Relaxed surfaces of MgCaSi2O6 (C2/c)

Miller indices refer to the conventional cell with roughly a = 9.7 Å, b = 8.9 Å, c = 5.2 Å, beta = 105.6°. A slab's termination, or an adsorbate's site, needn't be the most stable one. Unless it was free, the lattice is the bulk crystal's, which may come from another functional.

A (100) slab (6 Ca, 6 Mg, 36 O and 12 Si atoms), relaxed in r2SCAN+rVV10:
60
Lattice="5.2397 0 0 0 8.8659 0 0 0 29.0574" pbc="T T F"
Ca 1.585 2.876 8.04
O 4.552 2.542 8.478
O 4.839 7.937 8.463
O 2.105 0.913 8.593
Mg 4.031 0.688 8.723
O 3.032 4.582 8.871
O 0.512 4.669 8.954
O 1.765 6.912 9.434
Si 4.405 3.846 9.452
Si 1.83 5.344 9.7
Si 0.252 7.526 9.836
Si 2.043 0.956 10.23
O 3.491 0.499 10.743
O 1.631 2.439 10.681
O 4.67 6.574 10.834
O 0.864 8.803 10.774
O 4.315 3.666 11.029
O 1.838 5.146 11.262
Ca 5.121 1.708 12.106
Ca 2.802 7.221 12.081
Mg 2.611 3.619 12.23
Mg 0.051 5.231 12.261
O 0.843 3.599 13.28
O 3.536 5.237 13.293
O 3.351 2.229 13.441
O 0.819 6.668 13.429
O 1.676 0.208 13.584
O 4.294 8.69 13.567
Si 3.091 0.846 14.179
Si 0.488 8.031 14.163
Si 0.869 3.587 14.878
Si 3.471 5.268 14.894
O 2.283 4.225 15.473
O 4.905 4.609 15.49
O 0.608 2.204 15.616
O 3.14 6.63 15.628
O 3.116 0.834 15.778
O 0.423 8.062 15.764
Mg 1.348 0.814 16.827
Mg 3.908 8.067 16.797
Ca 4.078 2.725 16.951
Ca 1.157 6.078 16.976
O 2.122 8.153 17.795
O 4.884 0.767 18.028
O 4.529 6.725 18.223
O 0.468 3.934 18.314
O 3.095 4.496 18.284
O 2.328 1.994 18.376
Si 1.917 3.477 18.827
Si 3.707 5.773 19.221
Si 2.129 7.955 19.357
Si 4.794 0.587 19.605
O 2.195 6.387 19.623
O 3.447 8.63 20.103
O 0.927 8.717 20.187
Mg 5.168 3.745 20.334
O 1.854 3.52 20.465
O 4.647 1.891 20.579
O 4.36 5.362 20.594
Ca 2.375 1.557 21.017

A (100) slab (6 Ca, 6 Mg, 36 O and 12 Si atoms), relaxed in r2SCAN+rVV10:
60
Lattice="5.2397 0 0 0 8.8659 0 0 0 31.1422" pbc="T T F"
O 4.264 0.249 7.757
O 1.644 8.617 7.757
Si 0.469 0.729 8.347
Si 3.089 8.137 8.347
O 0.817 2.286 8.433
O 3.437 6.58 8.433
O 0.354 0.418 9.99
O 2.974 8.448 9.99
Ca 1.268 2.525 10.496
Ca 3.888 6.341 10.496
Mg 4.052 0.649 11.148
Mg 1.432 8.217 11.148
O 4.716 2.265 12.024
O 2.097 6.601 12.024
O 2.234 0.921 12.083
O 2.962 4.208 12.143
O 0.342 4.658 12.143
O 4.854 7.945 12.083
Si 4.402 3.64 12.766
Si 1.782 5.226 12.766
Si 2.202 0.882 13.67
Si 4.822 7.984 13.67
O 3.631 0.196 14.211
O 1.012 8.67 14.211
O 1.879 2.244 14.393
O 4.386 3.67 14.383
O 1.767 5.196 14.383
O 4.499 6.622 14.393
Ca 0.01 1.797 15.571
Mg 2.63 3.677 15.571
Mg 0.01 5.189 15.571
Ca 2.63 7.069 15.571
O 3.38 2.244 16.749
O 0.76 6.622 16.749
O 0.873 3.67 16.759
O 3.493 5.196 16.759
O 1.628 0.196 16.931
O 4.248 8.67 16.931
Si 3.057 0.882 17.473
Si 0.437 7.984 17.473
Si 0.857 3.64 18.376
Si 3.477 5.226 18.376
O 2.298 4.208 19
O 4.918 4.658 19
O 3.025 0.921 19.059
O 0.543 2.265 19.118
O 3.163 6.601 19.118
O 0.405 7.945 19.059
Mg 1.208 0.649 19.994
Mg 3.828 8.217 19.994
Ca 3.992 2.525 20.646
Ca 1.372 6.341 20.646
O 4.906 0.418 21.152
O 2.286 8.448 21.152
O 4.443 2.286 22.71
O 1.823 6.58 22.71
Si 4.79 0.729 22.795
Si 2.17 8.137 22.795
O 0.995 0.249 23.386
O 3.615 8.617 23.386

A (100) slab (10 Ca, 10 Mg, 60 O and 20 Si atoms), relaxed in r2SCAN+rVV10 with the first 40 atoms held:
100
Lattice="5.2397 0 0 0 8.8659 0 0 0 38.4156" pbc="T T F"
Si 0.871 3.6 14.87
Si 3.491 5.266 14.87
O 2.276 4.265 15.477
O 4.896 4.601 15.477
O 0.591 2.202 15.571
O 3.211 6.664 15.571
O 3.081 0.78 15.788
O 0.461 8.086 15.788
Mg 1.33 0.805 16.868
Ca 3.949 2.676 16.868
Ca 1.33 6.189 16.868
Mg 3.949 8.061 16.868
O 4.818 0.78 17.948
O 2.198 8.086 17.948
O 2.068 2.202 18.165
O 4.688 6.664 18.165
O 0.383 4.265 18.259
O 3.003 4.601 18.259
Si 1.788 3.6 18.867
Si 4.408 5.266 18.867
Si 4.81 0.833 19.549
Si 2.191 8.033 19.549
O 0.976 0.168 20.156
O 3.596 8.698 20.156
O 4.53 2.231 20.25
O 1.911 6.635 20.25
O 1.78 3.653 20.467
O 4.4 5.212 20.467
Ca 2.649 1.757 21.547
Mg 0.029 3.628 21.547
Mg 2.649 5.238 21.547
Ca 0.029 7.109 21.547
O 3.518 3.653 22.628
O 0.898 5.212 22.628
O 0.768 2.231 22.844
O 3.388 6.635 22.844
O 4.323 0.168 22.939
O 1.703 8.698 22.939
Si 0.488 0.833 23.546
Si 3.108 8.033 23.546
Ca 1.59 2.876 8.042
O 4.559 2.542 8.478
O 4.84 7.941 8.471
O 2.11 0.916 8.606
Mg 4.035 0.693 8.737
O 3.038 4.582 8.873
O 0.517 4.669 8.958
O 1.768 6.914 9.431
Si 4.411 3.844 9.454
Si 1.835 5.347 9.7
Si 0.258 7.529 9.841
Si 2.046 0.958 10.244
O 1.632 2.439 10.696
O 3.495 0.503 10.759
O 4.678 6.578 10.842
O 0.869 8.802 10.782
O 4.318 3.658 11.03
O 1.844 5.153 11.261
Ca 5.126 1.711 12.133
Ca 2.805 7.221 12.087
Mg 2.615 3.614 12.226
Mg 0.06 5.236 12.259
O 0.855 3.62 13.271
O 3.538 5.223 13.272
O 3.342 2.226 13.474
O 0.812 6.656 13.471
O 1.677 0.193 13.57
O 4.298 8.691 13.582
Si 3.079 0.829 14.19
Si 0.488 8.035 14.181
Si 3.519 3.604 24.225
Si 0.871 5.264 24.234
O 4.922 4.24 24.846
O 2.3 4.608 24.833
O 3.257 2.207 24.942
O 0.547 6.643 24.945
O 0.504 0.813 25.145
O 3.061 8.076 25.144
Mg 3.984 0.819 26.19
Mg 1.299 8.063 26.157
Ca 1.472 2.722 26.282
Ca 3.794 6.078 26.329
O 4.755 8.146 27.154
O 2.28 0.775 27.385
O 0.49 4.497 27.633
O 1.921 6.721 27.574
O 4.967 1.994 27.72
O 3.104 3.93 27.657
Si 4.553 3.475 28.172
Si 1.101 5.769 28.575
Si 4.763 7.952 28.716
Si 2.188 0.589 28.961
O 4.83 6.384 28.985
O 0.842 8.63 29.458
O 3.561 8.717 29.543
Mg 2.564 3.74 29.679
O 4.489 3.517 29.809
O 2.04 1.891 29.938
O 1.759 5.358 29.945
Ca 5.009 1.557 30.374
